Relaxed structures from a DFT study of an adatom of Mo on free-standing monolayer 2H-MoTe2

They can include metastable forms and reference structures, such as a clean host or a free molecule. Learned potentials proposed many of the starting structures, and made any amorphous part.

A slab (Mo37Te72, charge +1, net moment 5 μB), relaxed in HSE06:
109
Lattice="21.0747 0 0 -10.5374 18.2512 0 0 0 20" pbc="T T F"
Te 0.006 2.031 7.286
Te 3.513 2.031 7.274
Te 7.026 2.031 7.264
Te 10.538 2.031 7.274
Te 14.046 2.031 7.286
Te 17.563 2.022 7.336
Te -1.749 5.065 7.282
Te 1.76 5.068 7.274
Te 5.271 5.071 7.263
Te 8.781 5.071 7.263
Te 12.292 5.068 7.274
Te 15.801 5.065 7.282
Te -3.511 8.103 7.273
Te 0.003 8.111 7.264
Te 3.516 8.111 7.265
Te 7.026 8.11 7.263
Te 10.536 8.11 7.264
Te 14.049 8.111 7.264
Te -5.269 11.153 7.263
Te -1.754 11.153 7.264
Te 1.759 11.152 7.264
Te 5.272 11.152 7.275
Te 8.779 11.152 7.274
Te 12.293 11.152 7.264
Te -7.032 14.2 7.273
Te -3.512 14.197 7.263
Te 0.009 14.2 7.273
Te 3.521 14.193 7.282
Te 7.026 14.189 7.286
Te 10.531 14.193 7.282
Te -8.782 17.245 7.282
Te -5.267 17.24 7.264
Te -1.756 17.239 7.264
Te 1.759 17.245 7.282
Te 5.274 17.24 7.336
Te 8.777 17.24 7.335
Mo 0.025 0.019 9.09
Mo 3.523 0.001 9.062
Mo 7.026 0.002 9.052
Mo 10.529 0.001 9.061
Mo 14.026 0.02 9.09
Mo 17.563 0 9.129
Mo 1.761 3.044 9.072
Mo 5.273 3.046 9.055
Mo 8.779 3.046 9.055
Mo 12.291 3.044 9.071
Mo -1.726 3.054 9.091
Mo 15.778 3.054 9.09
Mo 0.006 6.091 9.062
Mo 3.518 6.085 9.055
Mo 7.026 6.084 9.052
Mo 10.533 6.085 9.055
Mo 14.045 6.091 9.062
Mo 17.563 6.074 9.068
Mo -1.752 9.125 9.054
Mo 1.759 9.125 9.053
Mo 5.271 9.121 9.055
Mo 8.781 9.121 9.055
Mo 12.293 9.125 9.053
Mo 15.804 9.125 9.053
Mo -3.512 12.168 9.05
Mo 0.004 12.165 9.054
Mo 3.509 12.159 9.062
Mo 7.026 12.163 9.072
Mo 10.542 12.159 9.062
Mo 14.048 12.165 9.053
Mo -5.267 15.213 9.053
Mo -1.756 15.213 9.053
Mo 1.766 15.214 9.068
Mo 5.274 15.178 9.091
Mo 8.778 15.179 9.09
Mo 12.286 15.214 9.068
Te 3.529 2.031 10.85
Te 7.026 2.029 10.843
Te 10.522 2.031 10.849
Te 1.768 5.082 10.85
Te 5.274 5.072 10.844
Te 8.778 5.072 10.844
Te 12.284 5.082 10.849
Te -3.512 8.118 10.843
Te 0.005 8.122 10.846
Te 3.515 8.111 10.843
Te 7.026 8.107 10.844
Te 10.537 8.111 10.843
Te 14.047 8.121 10.846
Te 1.751 11.145 10.846
Te 5.265 11.138 10.85
Te 8.787 11.138 10.85
Te 12.301 11.145 10.846
Te -5.266 11.154 10.84
Te -1.757 11.154 10.84
Te -7.019 14.192 10.842
Te -3.512 14.194 10.84
Te -0.004 14.192 10.842
Te -5.257 17.236 10.846
Te -1.766 17.236 10.846
Te 0.028 2.043 10.878
Te 14.024 2.044 10.878
Te 17.563 2.106 10.868
Te -1.739 5.1 10.862
Te 15.791 5.1 10.862
Te 3.495 14.167 10.862
Te 7.026 14.164 10.878
Te 10.556 14.167 10.862
Te -8.746 17.236 10.862
Te 1.723 17.236 10.862
Te 5.202 17.198 10.868
Te 8.85 17.198 10.869
Mo 17.563 0.001 12.737

A slab (Mo37Te72, charge +1, net moment 5 μB), relaxed in HSE06:
109
Lattice="21.0747 0 0 -10.5374 18.2512 0 0 0 20" pbc="T T F"
Te 0.011 2.034 7.192
Te 3.517 2.034 7.175
Te 7.027 2.03 7.165
Te 10.536 2.03 7.165
Te 14.046 2.034 7.174
Te 17.552 2.034 7.191
Te -1.756 5.072 7.172
Te 1.764 5.071 7.174
Te 5.271 5.071 7.169
Te 8.781 5.071 7.164
Te 12.292 5.071 7.168
Te 15.799 5.071 7.174
Te -3.514 8.108 7.17
Te 0.003 8.108 7.17
Te 3.515 8.112 7.165
Te 7.026 8.111 7.163
Te 10.536 8.111 7.163
Te 14.048 8.112 7.165
Te -5.27 11.153 7.165
Te -1.756 11.152 7.165
Te 1.758 11.153 7.165
Te 5.27 11.151 7.165
Te 8.781 11.151 7.169
Te 12.293 11.151 7.165
Te -7.029 14.195 7.17
Te -3.514 14.196 7.165
Te 0.002 14.196 7.165
Te 3.517 14.195 7.17
Te 7.028 14.188 7.174
Te 10.535 14.189 7.174
Te -8.779 17.236 7.172
Te -5.271 17.241 7.17
Te -1.756 17.239 7.165
Te 1.759 17.241 7.17
Te 5.267 17.236 7.172
Te 8.781 17.225 7.192
Mo 3.51 0.004 8.963
Mo 7.026 0.004 8.955
Mo 10.537 0.004 8.955
Mo 14.053 0.004 8.963
Mo 5.276 3.043 8.959
Mo 8.781 3.044 8.954
Mo 12.287 3.043 8.959
Mo -1.756 3.055 8.967
Mo 1.779 3.055 8.974
Mo 15.784 3.055 8.974
Mo 0.002 6.079 8.963
Mo 3.517 6.089 8.959
Mo 7.027 6.085 8.954
Mo 10.535 6.085 8.954
Mo 14.046 6.089 8.959
Mo 17.561 6.08 8.963
Mo -1.756 9.123 8.955
Mo 1.76 9.125 8.955
Mo 5.271 9.125 8.954
Mo 8.781 9.123 8.954
Mo 12.292 9.125 8.954
Mo 15.803 9.125 8.955
Mo -3.513 12.167 8.952
Mo 0.001 12.167 8.952
Mo 3.515 12.164 8.955
Mo 7.022 12.161 8.959
Mo 10.541 12.161 8.959
Mo 14.048 12.165 8.955
Mo -5.27 15.211 8.955
Mo -1.756 15.21 8.952
Mo 1.758 15.211 8.955
Mo 5.274 15.21 8.963
Mo 8.781 15.183 8.974
Mo 12.289 15.21 8.963
Mo -10.526 18.245 8.967
Mo 7.014 18.245 8.967
Te 0.01 2.034 10.738
Te 7.033 2.029 10.746
Te 10.53 2.029 10.745
Te 17.553 2.034 10.739
Te 5.277 5.074 10.745
Te 8.781 5.071 10.742
Te 12.286 5.074 10.745
Te -3.515 8.117 10.744
Te 0.003 8.117 10.744
Te 3.517 8.118 10.745
Te 7.027 8.111 10.743
Te 10.536 8.111 10.743
Te 14.046 8.118 10.745
Te 5.266 11.146 10.746
Te 8.781 11.144 10.745
Te 12.297 11.146 10.746
Te -5.268 11.154 10.742
Te -1.756 11.155 10.74
Te 1.756 11.154 10.742
Te -7.021 14.191 10.744
Te -3.511 14.195 10.74
Te -0.001 14.195 10.74
Te 3.509 14.191 10.744
Te -5.263 17.237 10.744
Te -1.756 17.236 10.742
Te 1.751 17.237 10.744
Te 8.781 17.226 10.737
Te 3.537 2.029 10.754
Te 14.026 2.029 10.754
Te -1.756 5.084 10.753
Te 1.77 5.09 10.755
Te 15.793 5.09 10.754
Te 7.014 14.173 10.755
Te 10.549 14.174 10.755
Te -8.769 17.23 10.754
Te 5.257 17.23 10.754
Mo 19.324 1.008 12.837

A slab (Mo37Te72, charge +1, net moment 3 μB), relaxed in HSE06:
109
Lattice="21.0747 0 0 -10.5374 18.2512 0 0 0 20" pbc="T T F"
Te 0.013 2.023 7.387
Te 3.515 2.029 7.383
Te 7.029 2.029 7.376
Te 10.543 2.029 7.388
Te 14.052 2.023 7.405
Te 17.565 2.028 7.443
Te -1.747 5.073 7.377
Te 1.762 5.064 7.377
Te 5.274 5.066 7.367
Te 8.784 5.065 7.371
Te 12.294 5.061 7.385
Te 15.799 5.065 7.386
Te -3.514 8.106 7.374
Te 0.003 8.115 7.36
Te 3.516 8.107 7.362
Te 7.028 8.104 7.361
Te 10.539 8.106 7.367
Te 14.047 8.112 7.368
Te 5.272 11.148 7.368
Te 8.781 11.149 7.371
Te -5.273 11.157 7.369
Te -1.758 11.157 7.366
Te 1.754 11.152 7.36
Te 12.293 11.154 7.367
Te -7.037 14.206 7.383
Te -3.516 14.202 7.374
Te 0.005 14.203 7.378
Te 3.514 14.191 7.38
Te 7.028 14.181 7.368
Te 10.529 14.199 7.388
Te -5.271 17.241 7.378
Te -1.756 17.241 7.378
Te 1.761 17.247 7.395
Te 5.274 17.238 7.439
Te 8.765 17.248 7.445
Te -8.793 17.251 7.403
Mo 1.758 9.126 9.149
Mo 0.004 0.031 9.211
Mo 3.519 0.005 9.175
Mo 7.024 0.001 9.166
Mo 10.531 0.001 9.176
Mo 14.033 0.006 9.21
Mo 17.552 0.003 9.233
Mo 1.76 3.041 9.179
Mo 5.274 3.046 9.164
Mo 8.782 3.044 9.167
Mo 12.296 3.039 9.187
Mo -1.707 3.061 9.183
Mo 15.783 3.063 9.203
Mo 0.009 6.097 9.158
Mo 3.521 6.083 9.155
Mo 7.027 6.082 9.156
Mo 10.535 6.083 9.162
Mo 14.047 6.093 9.168
Mo 17.563 6.076 9.169
Mo -1.751 9.126 9.153
Mo 5.273 9.118 9.151
Mo 8.78 9.118 9.154
Mo 12.292 9.126 9.156
Mo 15.802 9.127 9.157
Mo -3.514 12.169 9.156
Mo 0.003 12.165 9.155
Mo 3.508 12.153 9.155
Mo 7.025 12.163 9.165
Mo 10.539 12.158 9.161
Mo 14.044 12.168 9.16
Mo -5.271 15.214 9.165
Mo -1.758 15.212 9.164
Mo 1.763 15.214 9.174
Mo 5.289 15.164 9.178
Mo 8.752 15.176 9.184
Mo 12.281 15.218 9.181
Te 1.768 5.086 10.949
Te 5.274 5.075 10.949
Te -3.51 8.121 10.943
Te 0.007 8.125 10.945
Te 3.515 8.112 10.939
Te 7.025 8.107 10.943
Te 10.536 8.112 10.945
Te 1.752 11.144 10.944
Te 5.265 11.136 10.943
Te 8.783 11.137 10.946
Te 12.295 11.148 10.949
Te -5.269 11.156 10.945
Te -1.757 11.154 10.942
Te -3.514 14.193 10.949
Te -0.004 14.188 10.949
Te 3.529 2.035 10.961
Te 7.026 2.03 10.954
Te 10.525 2.03 10.964
Te 14.036 2.037 10.991
Te 0.025 2.053 10.993
Te 17.588 2.138 10.964
Te -1.733 5.109 10.959
Te 8.778 5.074 10.951
Te 12.287 5.083 10.958
Te 15.793 5.111 10.971
Te 14.045 8.126 10.95
Te -7.025 14.193 10.953
Te 3.501 14.158 10.954
Te 7.022 14.156 10.982
Te 10.539 14.168 10.96
Te -8.756 17.241 10.973
Te -5.261 17.236 10.959
Te -1.767 17.234 10.958
Te 1.723 17.229 10.976
Te 5.209 17.16 10.986
Te 8.818 17.201 11.002
Mo 17.537 0.031 12.64

A slab (Mo37Te72, net moment 6 μB), relaxed in HSE06:
109
Lattice="21.0747 0 0 -10.5374 18.2512 0 0 0 20" pbc="T T F"
Te 3.517 2.031 7.233
Te 7.024 2.028 7.226
Te 10.537 2.027 7.217
Te 14.05 2.028 7.226
Te 17.557 2.031 7.234
Te -1.759 5.064 7.235
Te 1.759 5.064 7.234
Te 5.268 5.069 7.226
Te 8.782 5.07 7.216
Te 12.294 5.07 7.216
Te 15.807 5.069 7.226
Te -3.511 8.113 7.219
Te 0 8.105 7.228
Te 3.512 8.112 7.219
Te 7.025 8.112 7.217
Te 10.538 8.111 7.216
Te 14.051 8.112 7.217
Te -5.267 11.154 7.219
Te -1.756 11.154 7.221
Te 1.756 11.153 7.22
Te 5.268 11.153 7.218
Te 8.782 11.154 7.226
Te 12.294 11.154 7.226
Te -7.032 14.196 7.234
Te -3.519 14.199 7.228
Te 0 14.196 7.22
Te 3.518 14.199 7.228
Te 7.031 14.195 7.234
Te 10.537 14.189 7.233
Te -5.273 17.242 7.234
Te -1.756 17.236 7.219
Te 1.755 17.236 7.219
Te 5.272 17.242 7.234
Te -0.001 2.017 7.284
Te -8.792 17.243 7.285
Te 8.789 17.242 7.284
Mo 3.543 0.027 9.035
Mo 10.537 0 9.006
Mo 17.53 0.027 9.035
Mo 5.273 3.044 9.019
Mo 8.785 3.044 9.005
Mo 12.29 3.044 9.005
Mo 15.802 3.044 9.019
Mo 1.795 3.055 9.035
Mo 19.279 3.055 9.035
Mo -3.514 6.094 9.013
Mo 0 6.079 9.022
Mo 3.515 6.093 9.013
Mo 7.029 6.086 9.005
Mo 10.538 6.084 9.003
Mo 14.047 6.086 9.006
Mo -5.268 9.126 9.006
Mo -1.758 9.127 9.009
Mo 1.759 9.127 9.009
Mo 5.269 9.125 9.006
Mo 8.782 9.121 9.005
Mo 12.294 9.121 9.006
Mo -7.017 12.161 9.013
Mo -3.513 12.166 9.009
Mo 0 12.168 9.007
Mo 3.513 12.165 9.008
Mo 7.018 12.16 9.012
Mo 10.537 12.162 9.019
Mo -5.274 15.212 9.022
Mo -1.755 15.211 9.009
Mo 1.754 15.211 9.008
Mo 5.272 15.211 9.021
Mo 8.788 15.168 9.035
Mo 12.284 15.168 9.035
Mo -3.504 18.248 9.013
Mo 3.502 18.248 9.013
Mo -0.002 0 9.085
Te 3.54 2.044 10.831
Te 7.037 2.03 10.797
Te 10.537 2.028 10.793
Te 14.037 2.03 10.797
Te 17.534 2.044 10.832
Te 0 2.097 10.838
Te -1.769 5.091 10.811
Te 1.769 5.091 10.811
Te 5.277 5.079 10.797
Te 8.784 5.071 10.792
Te 12.291 5.071 10.792
Te 15.799 5.08 10.797
Te -3.514 8.12 10.798
Te 0.001 8.117 10.798
Te 3.515 8.119 10.798
Te 7.026 8.111 10.793
Te 10.538 8.108 10.792
Te 14.05 8.112 10.793
Te -5.263 11.148 10.798
Te 5.263 11.147 10.798
Te 8.777 11.141 10.797
Te 12.298 11.142 10.797
Te -1.755 11.155 10.795
Te 1.755 11.154 10.795
Te -7.013 14.174 10.811
Te -3.508 14.193 10.798
Te 0 14.194 10.795
Te 3.507 14.192 10.797
Te 7.012 14.173 10.811
Te 10.537 14.163 10.831
Te -8.723 17.203 10.837
Te -5.245 17.238 10.812
Te -1.749 17.236 10.798
Te 1.748 17.236 10.798
Te 5.243 17.237 10.811
Te 8.721 17.202 10.838
Mo 0.002 0 12.784

A slab (Mo37Te72, net moment 6 μB), relaxed in HSE06:
109
Lattice="21.0747 0 0 -10.5374 18.2512 0 0 0 20" pbc="T T F"
Te -0.004 2.025 7.11
Te 3.515 2.025 7.081
Te 7.027 2.025 7.077
Te 10.537 2.025 7.077
Te 14.048 2.026 7.082
Te 17.568 2.025 7.112
Te -1.756 5.059 7.102
Te 1.755 5.073 7.081
Te 5.268 5.069 7.077
Te 8.782 5.069 7.073
Te 12.295 5.069 7.077
Te 15.807 5.073 7.082
Te -3.51 8.108 7.088
Te -0.002 8.108 7.088
Te 3.511 8.114 7.077
Te 7.024 8.113 7.073
Te 10.539 8.113 7.073
Te 14.052 8.114 7.077
Te -5.267 11.154 7.083
Te -1.756 11.153 7.086
Te 1.755 11.155 7.083
Te 5.265 11.154 7.077
Te 8.781 11.156 7.077
Te 12.297 11.154 7.077
Te -7.027 14.199 7.088
Te -3.513 14.196 7.086
Te 0.001 14.196 7.086
Te 3.515 14.2 7.088
Te 7.022 14.195 7.081
Te 10.541 14.195 7.081
Te -8.79 17.243 7.102
Te -5.273 17.237 7.088
Te -1.756 17.235 7.083
Te 1.761 17.238 7.088
Te 5.278 17.243 7.102
Te 8.782 17.243 7.111
Mo 0.001 0 8.905
Mo 3.513 0.002 8.879
Mo 7.026 0.001 8.869
Mo 10.537 0.001 8.87
Mo 14.051 0.002 8.88
Mo 17.563 -0.001 8.905
Mo -1.755 3.042 8.905
Mo 5.275 3.041 8.865
Mo 8.782 3.042 8.863
Mo 12.288 3.041 8.866
Mo 1.775 3.052 8.865
Mo 15.789 3.053 8.867
Mo 0.002 6.082 8.88
Mo 3.514 6.089 8.865
Mo 7.027 6.085 8.86
Mo 10.536 6.085 8.86
Mo 14.049 6.089 8.866
Mo 17.56 6.082 8.88
Mo -5.269 9.126 8.87
Mo -1.756 9.126 8.874
Mo 1.757 9.126 8.869
Mo 5.269 9.126 8.863
Mo 8.781 9.124 8.86
Mo 12.293 9.126 8.863
Mo -7.024 12.166 8.87
Mo -3.512 12.168 8.872
Mo 0 12.168 8.872
Mo 3.513 12.166 8.869
Mo 7.021 12.164 8.865
Mo 10.541 12.164 8.865
Mo -5.267 15.209 8.874
Mo -1.756 15.209 8.872
Mo 1.756 15.209 8.875
Mo 5.271 15.209 8.88
Mo 8.782 15.189 8.865
Mo 12.292 15.208 8.88
Te 5.273 5.072 10.649
Te 8.781 5.072 10.648
Te 12.289 5.073 10.649
Te 7.027 8.111 10.648
Te 10.536 8.111 10.649
Te 8.781 11.149 10.649
Te 0.01 2.034 10.692
Te 3.526 2.035 10.661
Te 7.029 2.031 10.654
Te 10.534 2.03 10.655
Te 14.037 2.035 10.662
Te 17.553 2.034 10.692
Te -1.756 5.083 10.676
Te 1.769 5.077 10.661
Te 15.794 5.078 10.662
Te -3.515 8.115 10.661
Te 0.003 8.115 10.661
Te 3.517 8.114 10.654
Te 14.046 8.114 10.654
Te 5.269 11.149 10.654
Te 12.294 11.149 10.654
Te -5.269 11.153 10.657
Te -1.756 11.155 10.66
Te 1.758 11.153 10.657
Te -7.023 14.191 10.661
Te -3.511 14.195 10.661
Te -0.001 14.195 10.661
Te 3.511 14.191 10.661
Te 7.025 14.181 10.661
Te 10.539 14.181 10.662
Te -8.769 17.23 10.676
Te -5.263 17.238 10.661
Te -1.756 17.238 10.657
Te 1.752 17.238 10.661
Te 5.257 17.231 10.677
Te 8.782 17.226 10.692
Mo 19.324 1.011 12.927

A slab (Mo37Te72, net moment 4 μB), relaxed in HSE06:
109
Lattice="21.0747 0 0 -10.5374 18.2512 0 0 0 20" pbc="T T F"
Te -3.513 8.118 7.349
Te 5.253 11.141 7.345
Te -5.265 11.15 7.348
Te 1.75 11.158 7.348
Te -0.002 14.202 7.35
Te 6.994 14.163 7.333
Te 3.501 2.037 7.408
Te 7.016 2.03 7.38
Te 10.541 2.03 7.357
Te 14.068 2.025 7.383
Te 17.582 2.027 7.4
Te 0.007 2.073 7.437
Te -1.763 5.079 7.391
Te 1.763 5.088 7.383
Te 5.267 5.067 7.368
Te 8.782 5.066 7.357
Te 12.296 5.065 7.355
Te 15.81 5.064 7.367
Te -0.003 8.114 7.36
Te 3.507 8.118 7.35
Te 7.021 8.104 7.351
Te 10.537 8.108 7.351
Te 14.051 8.105 7.352
Te 8.768 11.148 7.369
Te -1.758 11.159 7.351
Te 12.296 11.15 7.368
Te -7.011 14.182 7.352
Te -3.521 14.206 7.372
Te 3.518 14.203 7.376
Te 10.54 14.174 7.39
Te -5.282 17.248 7.384
Te -1.755 17.243 7.36
Te 1.762 17.242 7.357
Te 5.293 17.241 7.382
Te -8.819 17.245 7.517
Te 8.851 17.226 7.543
Mo 10.543 0.004 9.146
Mo 8.789 3.042 9.149
Mo 12.292 3.043 9.149
Mo 7.027 6.083 9.145
Mo 10.54 6.082 9.141
Mo 14.05 6.08 9.145
Mo -5.266 9.126 9.138
Mo -1.76 9.134 9.141
Mo 1.752 9.135 9.141
Mo 5.262 9.122 9.138
Mo 8.774 9.11 9.14
Mo 12.297 9.112 9.14
Mo -7 12.161 9.15
Mo -3.513 12.162 9.141
Mo -0.002 12.174 9.138
Mo 3.505 12.154 9.141
Mo 6.981 12.152 9.149
Mo -1.748 15.215 9.145
Mo 1.743 15.217 9.145
Mo 3.563 0.027 9.209
Mo 17.516 0.028 9.206
Mo -1.775 3.081 9.209
Mo 1.776 3.104 9.208
Mo 5.267 3.056 9.175
Mo 15.823 3.052 9.174
Mo -3.528 6.112 9.154
Mo 0.002 6.104 9.167
Mo 3.523 6.112 9.155
Mo 10.532 12.139 9.16
Mo 8.703 15.04 9.191
Mo 12.342 15.093 9.193
Mo -5.281 15.212 9.167
Mo 5.288 15.206 9.166
Mo -3.502 18.245 9.16
Mo 3.511 18.233 9.159
Mo 0.034 0.175 9.32
Te 7.04 2.031 10.942
Te 10.541 2.029 10.937
Te 14.044 2.026 10.936
Te 5.28 5.093 10.946
Te 8.787 5.073 10.931
Te 12.292 5.071 10.932
Te 15.797 5.089 10.947
Te -3.518 8.137 10.937
Te -0.003 8.141 10.938
Te 3.512 8.137 10.936
Te 7.021 8.109 10.929
Te 10.537 8.107 10.927
Te 14.051 8.11 10.927
Te -5.256 11.14 10.935
Te 5.244 11.132 10.937
Te 8.759 11.13 10.928
Te 12.304 11.132 10.929
Te -1.755 11.161 10.928
Te 1.747 11.16 10.93
Te -3.502 14.191 10.929
Te -0.001 14.194 10.934
Te 3.5 14.189 10.923
Te 8.716 17.134 10.932
Te -1.74 17.236 10.939
Te 1.748 17.234 10.941
Te 17.548 2.045 10.991
Te 3.534 2.057 10.985
Te -1.783 5.143 10.959
Te 1.783 5.152 10.968
Te -6.977 14.138 10.986
Te 6.96 14.122 11.002
Te 10.539 14.13 10.973
Te -8.684 17.156 10.965
Te -5.224 17.231 10.971
Te 5.238 17.224 10.97
Te 0.006 2.258 11.063
Mo -0.013 0.025 12.667

A slab (Mo37Te72, net moment 4 μB), relaxed in HSE06:
109
Lattice="21.0747 0 0 -10.5374 18.2512 0 0 0 20" pbc="T T F"
Te -5.252 11.14 7.346
Te -6.995 14.161 7.333
Te 3.494 2.027 7.396
Te 7.009 2.024 7.382
Te 10.535 2.028 7.358
Te 14.06 2.028 7.38
Te 17.575 2.036 7.405
Te -0.006 2.073 7.431
Te -1.763 5.088 7.38
Te 1.764 5.08 7.388
Te 5.267 5.064 7.366
Te 8.78 5.063 7.356
Te 12.293 5.064 7.359
Te 15.808 5.066 7.368
Te -3.507 8.118 7.351
Te 0.004 8.115 7.361
Te 3.514 8.119 7.35
Te 7.025 8.103 7.354
Te 10.539 8.105 7.353
Te 14.054 8.102 7.353
Te 5.264 11.148 7.35
Te 8.779 11.147 7.37
Te 12.308 11.145 7.37
Te -1.749 11.157 7.35
Te 1.758 11.159 7.353
Te -3.517 14.202 7.377
Te 0.003 14.2 7.352
Te 3.522 14.205 7.374
Te 7.011 14.178 7.352
Te 10.534 14.169 7.386
Te -5.292 17.239 7.379
Te -1.76 17.24 7.358
Te 1.756 17.241 7.362
Te 5.283 17.246 7.383
Te -8.85 17.225 7.536
Te 8.821 17.241 7.514
Mo 10.533 0.002 9.147
Mo 8.784 3.041 9.149
Mo 7.026 6.077 9.146
Mo 10.536 6.08 9.143
Mo 14.049 6.08 9.146
Mo -5.261 9.121 9.14
Mo -1.752 9.135 9.143
Mo 1.761 9.133 9.143
Mo 5.267 9.125 9.14
Mo 8.779 9.11 9.142
Mo 12.301 9.108 9.142
Mo -6.981 12.15 9.149
Mo -3.505 12.152 9.143
Mo 0.002 12.173 9.141
Mo 3.514 12.16 9.144
Mo -1.743 15.216 9.146
Mo 1.749 15.213 9.147
Mo 3.557 0.028 9.201
Mo 17.514 0.026 9.205
Mo 12.287 3.04 9.15
Mo -1.775 3.103 9.204
Mo 1.776 3.08 9.204
Mo 5.253 3.051 9.172
Mo 15.81 3.054 9.174
Mo -3.523 6.111 9.154
Mo -0.002 6.104 9.166
Mo 3.529 6.111 9.153
Mo 10.544 12.137 9.16
Mo 6.999 12.159 9.151
Mo 12.366 15.039 9.186
Mo 8.734 15.087 9.19
Mo -5.289 15.205 9.164
Mo 5.284 15.211 9.167
Mo -3.511 18.232 9.158
Mo 3.504 18.243 9.16
Mo -0.032 0.175 9.313
Te 7.03 2.024 10.935
Te 10.534 2.027 10.938
Te 14.038 2.029 10.941
Te 5.277 5.086 10.946
Te 8.783 5.069 10.934
Te 12.289 5.07 10.932
Te 15.797 5.09 10.946
Te -3.512 8.135 10.937
Te 0.004 8.139 10.939
Te 3.519 8.134 10.938
Te 7.024 8.107 10.929
Te 10.539 8.105 10.93
Te 14.055 8.107 10.93
Te -5.245 11.131 10.939
Te 5.257 11.138 10.937
Te 8.771 11.13 10.93
Te 12.316 11.128 10.929
Te -1.747 11.159 10.932
Te 1.755 11.159 10.93
Te -3.501 14.189 10.924
Te 0.002 14.194 10.936
Te 3.504 14.191 10.93
Te -8.718 17.134 10.926
Te -1.748 17.233 10.942
Te 1.742 17.235 10.94
Te 3.527 2.044 10.987
Te 17.545 2.055 10.982
Te -1.782 5.15 10.965
Te 1.784 5.14 10.956
Te -6.964 14.123 10.998
Te 6.98 14.137 10.986
Te 10.536 14.129 10.971
Te -5.241 17.224 10.968
Te 5.229 17.23 10.97
Te 8.688 17.154 10.959
Te -0.004 2.255 11.057
Mo 0.012 0.022 12.667

A slab (Mo37Te72, charge +2, net moment 4 μB), relaxed in HSE06:
109
Lattice="21.0747 0 0 -10.5374 18.2512 0 0 0 20" pbc="T T F"
Te 3.513 2.03 7.243
Te 7.025 2.03 7.23
Te 10.54 2.032 7.241
Te -1.749 5.062 7.248
Te 1.758 5.069 7.239
Te 5.272 5.073 7.23
Te 8.782 5.07 7.228
Te 12.291 5.068 7.242
Te -3.513 8.103 7.24
Te 0.003 8.112 7.232
Te 3.516 8.11 7.231
Te 7.024 8.11 7.228
Te 10.538 8.112 7.231
Te 14.05 8.11 7.229
Te -5.268 11.154 7.231
Te -1.753 11.152 7.229
Te 1.757 11.154 7.232
Te 5.272 11.154 7.239
Te 8.779 11.153 7.244
Te 12.291 11.153 7.23
Te -7.032 14.2 7.242
Te -3.512 14.197 7.231
Te 0.009 14.202 7.238
Te 3.523 14.194 7.25
Te 10.53 14.197 7.248
Te -8.785 17.245 7.247
Te -5.268 17.242 7.231
Te -1.754 17.238 7.23
Te 0.005 2.033 7.253
Te 14.048 2.029 7.251
Te 17.561 2.025 7.295
Te 15.802 5.064 7.251
Te 7.024 14.191 7.252
Te 1.759 17.245 7.252
Te 5.272 17.241 7.295
Te 8.779 17.238 7.298
Mo 7.029 0 9.022
Mo 10.526 0.004 9.031
Mo 1.761 3.046 9.04
Mo 5.275 3.049 9.024
Mo 8.777 3.045 9.024
Mo 12.296 3.042 9.04
Mo -3.507 6.075 9.037
Mo 0.005 6.091 9.031
Mo 3.515 6.082 9.023
Mo 7.03 6.084 9.021
Mo 10.531 6.088 9.024
Mo 14.043 6.092 9.031
Mo -1.755 9.125 9.022
Mo 1.76 9.126 9.021
Mo 5.272 9.125 9.023
Mo 8.779 9.116 9.024
Mo 12.297 9.125 9.022
Mo 15.801 9.127 9.022
Mo -3.508 12.166 9.019
Mo 0 12.169 9.022
Mo 3.51 12.158 9.031
Mo 7.025 12.165 9.04
Mo 10.544 12.166 9.031
Mo 14.046 12.161 9.022
Mo -5.267 15.217 9.022
Mo -1.757 15.212 9.022
Mo 1.766 15.211 9.037
Mo 12.285 15.216 9.037
Mo -7.019 18.248 9.031
Mo 0.024 0.021 9.059
Mo 14.03 0.019 9.059
Mo 17.563 0.001 9.087
Mo -1.732 3.05 9.058
Mo 15.778 3.051 9.06
Mo 5.275 15.187 9.059
Mo 8.775 15.178 9.059
Te 0.026 2.045 10.847
Te 3.529 2.031 10.818
Te 7.025 2.029 10.814
Te 10.524 2.033 10.82
Te 17.561 2.092 10.839
Te -1.74 5.096 10.833
Te 1.766 5.082 10.821
Te 5.274 5.074 10.814
Te 8.779 5.072 10.815
Te 12.283 5.081 10.819
Te 15.793 5.098 10.831
Te -3.513 8.118 10.813
Te 0.004 8.122 10.816
Te 3.515 8.111 10.812
Te 7.024 8.107 10.815
Te 10.538 8.113 10.814
Te 14.048 8.121 10.819
Te 1.749 11.147 10.816
Te 5.264 11.141 10.822
Te 8.787 11.139 10.817
Te 12.299 11.146 10.818
Te -5.266 11.156 10.811
Te -1.755 11.154 10.812
Te -7.019 14.192 10.811
Te -3.512 14.194 10.81
Te -0.004 14.194 10.815
Te 3.498 14.169 10.832
Te 7.023 14.166 10.849
Te 10.554 14.172 10.834
Te -8.752 17.237 10.835
Te -5.258 17.238 10.817
Te -1.764 17.234 10.818
Te 1.725 17.236 10.83
Te 5.215 17.208 10.84
Te 8.838 17.205 10.836
Te 14.026 2.042 10.851
Mo 17.571 0 12.772
